Relaxed surfaces of Rh5Al2As (Pbam)

Miller indices refer to the conventional cell with roughly a = 5.4 Å, b = 10.2 Å, c = 4.1 Å. A slab's termination, or an adsorbate's site, needn't be the most stable one. Unless it was free, the lattice is the bulk crystal's, which may come from another functional.

A (201) slab with CO added as an adsorbate (16 Al, 8 As, 1 C, 1 O and 40 Rh atoms), relaxed in HSE06+D4 with the first 36 atoms held:
66
Lattice="9.6957 0 0 0 10.1238 0 0 0 22.2294" pbc="T T F"
Al 0.135 6.626 6.044
Al 4.983 8.559 6.044
Rh 2.563 7.417 6.062
Rh 7.411 7.769 6.062
Rh 5.211 6.038 6.271
Rh 0.364 9.148 6.271
As 7.827 0.009 6.461
As 2.979 5.053 6.461
Rh 7.877 5.092 6.737
Rh 3.029 10.094 6.737
Rh 5.629 1.011 6.86
Rh 0.781 4.05 6.86
Al 1.023 1.541 7.023
Al 5.871 3.521 7.023
Rh 8.212 2.297 7.091
Rh 3.364 2.765 7.091
Al 6.551 6.543 8.247
Rh 8.968 7.486 8.225
Rh 4.12 7.7 8.225
Al 1.703 8.643 8.247
Rh 1.815 6.134 8.414
Rh 6.663 9.051 8.414
As 9.322 5.085 8.728
As 4.474 10.101 8.728
Rh 9.308 0.053 8.76
Rh 4.46 5.009 8.76
Rh 2.239 1.122 9.203
Al 7.221 1.421 9.232
Al 2.373 3.641 9.232
Rh 7.087 3.94 9.203
Rh 4.822 2.288 9.293
Rh 9.67 2.774 9.293
Rh 5.568 7.35 10.436
Rh 0.72 7.836 10.436
Al 3.169 6.482 10.497
Al 8.017 8.703 10.497
Rh 8.135 6.182 10.486
Rh 3.301 8.986 10.468
As 1.049 0.019 10.934
As 5.904 5.049 10.934
Rh 1.082 5.11 10.919
Rh 5.933 10.075 10.921
Rh 8.575 1.107 11.277
Rh 3.735 3.966 11.256
Al 3.806 1.465 11.406
Rh 1.419 2.411 11.436
Rh 6.251 2.648 11.425
Al 8.658 3.61 11.405
Al 9.355 6.656 12.607
Rh 2.178 7.324 12.592
Rh 7.004 7.884 12.591
Al 4.498 8.58 12.614
Rh 4.754 6.049 12.774
Rh 9.582 9.154 12.788
Rh 2.498 0.024 12.889
Rh 7.406 5.057 12.991
As 7.373 0.031 13.123
As 2.531 5.049 13.121
Rh 5.165 1.037 13.355
Rh 0.276 4.104 13.395
Al 0.509 1.561 13.528
Al 5.323 3.547 13.505
Rh 7.787 2.406 13.64
Rh 2.932 2.736 13.584
C 8.324 4.191 14.641
O 8.29 4.402 15.791

A (201) slab (20 Al, 10 As and 50 Rh atoms), relaxed in r2SCAN:
80
Lattice="9.6957 0 0 0 10.1238 0 0 0 24.4638" pbc="T T F"
Al 0.129 6.637 7.293
Rh 2.547 7.409 7.306
Rh 7.395 7.777 7.306
Al 4.977 8.549 7.293
Rh 5.187 6.027 7.521
Rh 0.339 9.159 7.521
As 7.808 0.021 7.681
As 2.961 5.04 7.681
Rh 7.881 5.093 7.971
Rh 3.033 10.092 7.971
Rh 5.626 1.02 8.11
Rh 0.778 4.042 8.11
Al 1.025 1.536 8.287
Al 5.873 3.526 8.287
Rh 8.223 2.288 8.353
Rh 3.375 2.774 8.353
Al 6.536 6.557 9.469
Rh 8.945 7.462 9.485
Rh 4.097 7.724 9.485
Al 1.689 8.629 9.469
Rh 1.807 6.105 9.655
Rh 6.655 9.08 9.655
Rh 9.322 0.052 10.039
Rh 4.474 5.01 10.039
As 9.304 5.086 9.978
As 4.456 10.1 9.978
Rh 2.26 1.11 10.435
Rh 7.108 3.952 10.435
Al 7.246 1.444 10.498
Al 2.398 3.618 10.498
Rh 4.844 2.272 10.573
Rh 9.691 2.79 10.573
Al 3.169 6.511 11.694
Rh 5.594 7.381 11.661
Rh 0.746 7.805 11.661
Al 8.016 8.675 11.694
Rh 8.147 6.15 11.861
Rh 3.299 9.035 11.861
As 1.089 0 12.232
Rh 5.937 0 12.232
Rh 1.089 5.062 12.232
As 5.937 5.062 12.232
Rh 8.575 1.089 12.603
Rh 3.727 3.973 12.603
Al 3.858 1.449 12.77
Rh 1.432 2.319 12.803
Rh 6.28 2.743 12.803
Al 8.706 3.613 12.77
Rh 2.183 7.334 13.891
Rh 7.031 7.852 13.891
Rh 4.766 6.172 14.029
Al 9.476 6.506 13.966
Al 4.628 8.679 13.966
Rh 9.614 9.014 14.029
Rh 7.4 5.114 14.425
Rh 2.552 10.072 14.425
As 7.418 0.024 14.486
As 2.57 5.038 14.486
Rh 5.219 1.043 14.809
Rh 0.371 4.019 14.809
Al 0.49 1.495 14.995
Rh 7.777 2.4 14.979
Rh 2.929 2.662 14.979
Al 5.338 3.567 14.995
Rh 8.499 7.35 16.111
Rh 3.651 7.836 16.111
Al 6.001 6.598 16.177
Al 1.153 8.588 16.177
Rh 1.4 6.082 16.354
Rh 6.248 9.103 16.354
Rh 8.841 0.032 16.493
Rh 3.993 5.03 16.493
As 8.914 5.083 16.783
As 4.066 10.102 16.783
Rh 1.84 0.965 16.943
Rh 6.687 4.097 16.943
Al 6.897 1.575 17.17
Rh 4.479 2.347 17.158
Rh 9.327 2.715 17.158
Al 2.05 3.487 17.17

A (010) slab (16 Al, 8 As and 40 Rh atoms), relaxed in r2SCAN:
64
Lattice="5.3649 0 0 0 8.0762 0 0 0 34.5876" pbc="T T F"
As 2.6 0 7.277
Rh 5.055 0 7.426
Rh 1.871 2.026 8.308
Rh 1.871 6.05 8.308
Al 4.715 2.12 8.665
Al 4.715 5.956 8.665
Rh 3.297 4.038 9.456
Rh 3.412 0 9.577
Rh 0.703 0 9.94
Rh 0.626 4.038 9.851
Al 2.001 2.016 10.742
Al 2.001 6.06 10.742
Rh 4.442 2.04 11.191
Rh 4.442 6.036 11.191
As 5.326 0 12.231
As 0.073 4.038 12.206
Rh 2.643 4.038 12.22
Rh 2.675 0 12.251
Rh 0.906 2.002 13.306
Rh 0.906 6.074 13.306
Al 3.339 2.024 13.716
Al 3.339 6.052 13.716
Rh 4.652 0 14.535
Rh 4.665 4.038 14.496
Rh 1.972 0 15.023
Rh 1.975 4.038 14.981
Al 0.653 2.016 15.812
Al 0.653 6.06 15.812
Rh 3.583 2.042 16.227
Rh 3.583 6.035 16.227
As 2.725 0 17.296
Rh 5.339 0 17.304
Rh 0.026 4.038 17.283
As 2.64 4.038 17.292
Rh 1.782 1.997 18.361
Rh 1.782 6.08 18.361
Al 4.712 2.022 18.776
Al 4.712 6.054 18.776
Rh 3.39 0 19.607
Rh 3.392 4.038 19.565
Rh 0.7 0 20.091
Rh 0.713 4.038 20.052
Al 2.026 2.014 20.871
Al 2.026 6.062 20.871
Rh 4.459 2.036 21.282
Rh 4.459 6.04 21.282
Rh 2.69 4.038 22.336
Rh 2.722 0 22.368
As 5.292 0 22.381
As 0.039 4.038 22.357
Rh 0.923 1.998 23.396
Rh 0.923 6.079 23.396
Al 3.364 2.022 23.846
Al 3.364 6.054 23.846
Rh 4.662 4.038 24.647
Rh 4.739 0 24.737
Rh 1.953 4.038 25.011
Rh 2.067 0 25.132
Al 0.65 1.918 25.923
Al 0.65 6.159 25.923
Rh 3.494 2.012 26.28
Rh 3.494 6.065 26.28
Rh 0.31 4.038 27.162
As 2.764 4.038 27.311

A (041) slab (20 Al, 10 As and 50 Rh atoms), relaxed in r2SCAN:
80
Lattice="5.3649 0 0 0 19.0629 0 0 0 23.327" pbc="T T F"
As 5.309 6.1 7.244
As 2.738 15.632 7.244
Al 1.951 3.644 7.305
Rh 0.801 8.405 7.294
Al 0.732 13.175 7.305
Rh 1.881 17.937 7.294
Rh 3.348 1.213 7.376
Rh 4.699 10.745 7.376
Rh 2.732 6.115 7.467
Al 3.287 8.65 7.55
Rh 5.316 15.646 7.467
Al 4.761 18.181 7.55
Rh 0.685 1.441 7.634
Rh 4.418 3.81 7.571
Rh 1.997 10.973 7.634
Rh 3.629 13.342 7.571
Rh 0.876 4.972 9.327
Rh 4.668 7.315 9.329
Rh 1.807 14.504 9.327
Rh 3.379 16.847 9.329
Al 1.983 0.184 9.368
Al 0.7 9.715 9.368
As 5.337 2.707 9.517
As 2.711 12.238 9.517
Rh 2.674 2.672 9.578
Rh 0.009 12.204 9.578
Rh 4.424 0.403 9.721
Al 3.363 5.171 9.655
Rh 1.981 7.573 9.694
Rh 3.623 9.935 9.721
Al 4.685 14.702 9.655
Rh 0.701 17.104 9.694
Al 0.629 6.305 11.438
Al 2.053 15.836 11.438
Rh 0.866 1.553 11.51
Rh 4.628 3.902 11.473
Rh 1.817 11.085 11.51
Rh 3.419 13.433 11.473
Rh 0 8.798 11.664
As 2.682 8.798 11.664
As 0 18.33 11.664
Rh 2.682 18.33 11.664
Rh 3.548 6.511 11.817
Rh 4.499 16.043 11.817
Al 3.312 1.76 11.889
Rh 1.945 4.163 11.854
Al 4.736 11.291 11.889
Rh 0.737 13.694 11.854
Rh 4.663 0.492 13.633
Rh 1.741 7.661 13.606
Rh 3.384 10.024 13.633
Rh 0.941 17.193 13.606
Al 0.68 2.894 13.672
Rh 5.356 5.392 13.749
Al 2.002 12.426 13.672
Rh 2.691 14.924 13.749
As 2.654 5.358 13.81
As 0.028 14.889 13.81
Rh 1.986 0.75 13.998
Rh 3.558 3.093 14
Al 4.665 7.881 13.959
Rh 0.697 10.281 13.998
Rh 4.489 12.624 14
Al 3.382 17.412 13.959
Rh 3.368 6.624 15.693
Rh 4.68 16.155 15.693
Rh 1.736 4.255 15.756
Al 2.078 8.946 15.777
Rh 0.947 13.786 15.756
Al 0.604 18.478 15.777
Rh 0.049 1.95 15.86
Rh 2.633 11.481 15.86
Al 4.633 4.421 16.022
Rh 0.666 6.851 15.951
Rh 4.563 9.191 16.033
Al 3.414 13.952 16.022
Rh 2.017 16.383 15.951
Rh 3.484 18.723 16.033
As 2.626 1.964 16.083
As 0.056 11.496 16.083

A (110) slab (12 Al, 6 As and 30 Rh atoms), relaxed in r2SCAN with the first 16 atoms held:
48
Lattice="4.0381 0 0 0 11.4575 0 0 0 27.9063" pbc="T T F"
Al 2.019 0.303 11.91
Rh 2.019 8.979 12.108
Rh 0 2.078 12.514
Al 2.019 6.643 13.064
Rh 0 5.024 13.183
Rh 0 10.753 13.183
Al 2.019 3.406 13.302
Rh 0 7.97 13.852
Rh 2.019 1.069 14.258
Al 2.019 9.746 14.455
Rh 0 2.908 15.11
Rh 2.019 4.918 15.254
As 0 0.551 15.553
As 0 6.28 15.553
Rh 2.019 7.643 15.852
Rh 0 9.652 15.996
Al 2.019 9.202 7.332
Rh 2.019 6.675 7.533
Rh 0 10.972 7.858
Al 2.019 4.187 8.235
Al 2.019 1.007 8.421
Rh 0 2.605 8.575
Rh 0 8.327 8.588
Rh 0 5.515 9.02
Rh 2.019 10.138 9.582
Al 2.019 7.271 9.798
Rh 0 0.453 10.353
Rh 2.019 2.388 10.567
As 0 3.785 10.749
As 0 9.523 10.838
Rh 2.019 5.126 11.089
Rh 0 7.117 11.288
Al 2.019 2.865 16.69
Rh 2.019 11.419 16.796
Rh 0 4.565 17.3
Rh 0 1.793 17.793
Rh 0 7.529 17.856
Al 2.019 9.132 17.874
Al 2.019 5.818 18.154
Rh 0 10.49 18.586
Al 2.019 0.792 19.082
Rh 2.019 3.427 19.137
Rh 0 5.584 19.78
Rh 2.019 7.546 19.886
As 0 8.828 20.41
Rh 0 1.016 20.462
As 0 3.348 20.457
Rh 2.019 10.245 20.487

A (001) slab (12 Al, 6 As and 30 Rh atoms), relaxed in r2SCAN with the first 16 atoms held:
48
Lattice="5.3649 0 0 0 10.1238 0 0 0 24.4353" pbc="T T F"
Rh 0 0 11.208
As 2.682 0 11.208
Rh 3.394 2.29 11.208
Rh 0.712 2.772 11.208
As 0 5.062 11.208
Rh 2.682 5.062 11.208
Rh 4.653 7.352 11.208
Rh 1.97 7.834 11.208
Rh 1.781 1.064 13.227
Al 4.712 1.486 13.227
Al 2.03 3.576 13.227
Rh 4.463 3.998 13.227
Rh 0.902 6.126 13.227
Al 3.335 6.548 13.227
Al 0.652 8.638 13.227
Rh 3.584 9.06 13.227
As 2.682 0 7.051
As 0 5.062 7.051
Rh 0 0 7.285
Rh 3.409 2.274 7.287
Rh 0.727 2.788 7.287
Rh 2.682 5.062 7.285
Rh 4.638 7.336 7.287
Rh 1.956 7.85 7.287
Rh 1.813 1.064 9.194
Al 4.733 1.471 9.191
Al 2.051 3.591 9.191
Rh 4.495 3.998 9.194
Rh 0.87 6.126 9.194
Al 3.314 6.533 9.191
Al 0.632 8.653 9.191
Rh 3.552 9.06 9.194
Rh 0 0 15.223
Rh 3.386 2.306 15.234
Rh 0.703 2.756 15.234
Rh 2.682 5.062 15.223
Rh 4.662 7.368 15.234
Rh 1.979 7.817 15.234
As 2.682 0 15.268
As 0 5.062 15.268
Rh 1.747 1.122 17.204
Rh 4.429 3.94 17.204
Rh 0.936 6.184 17.204
Rh 3.618 9.002 17.204
Al 4.575 1.352 17.274
Al 1.893 3.71 17.274
Al 3.472 6.414 17.274
Al 0.79 8.771 17.274
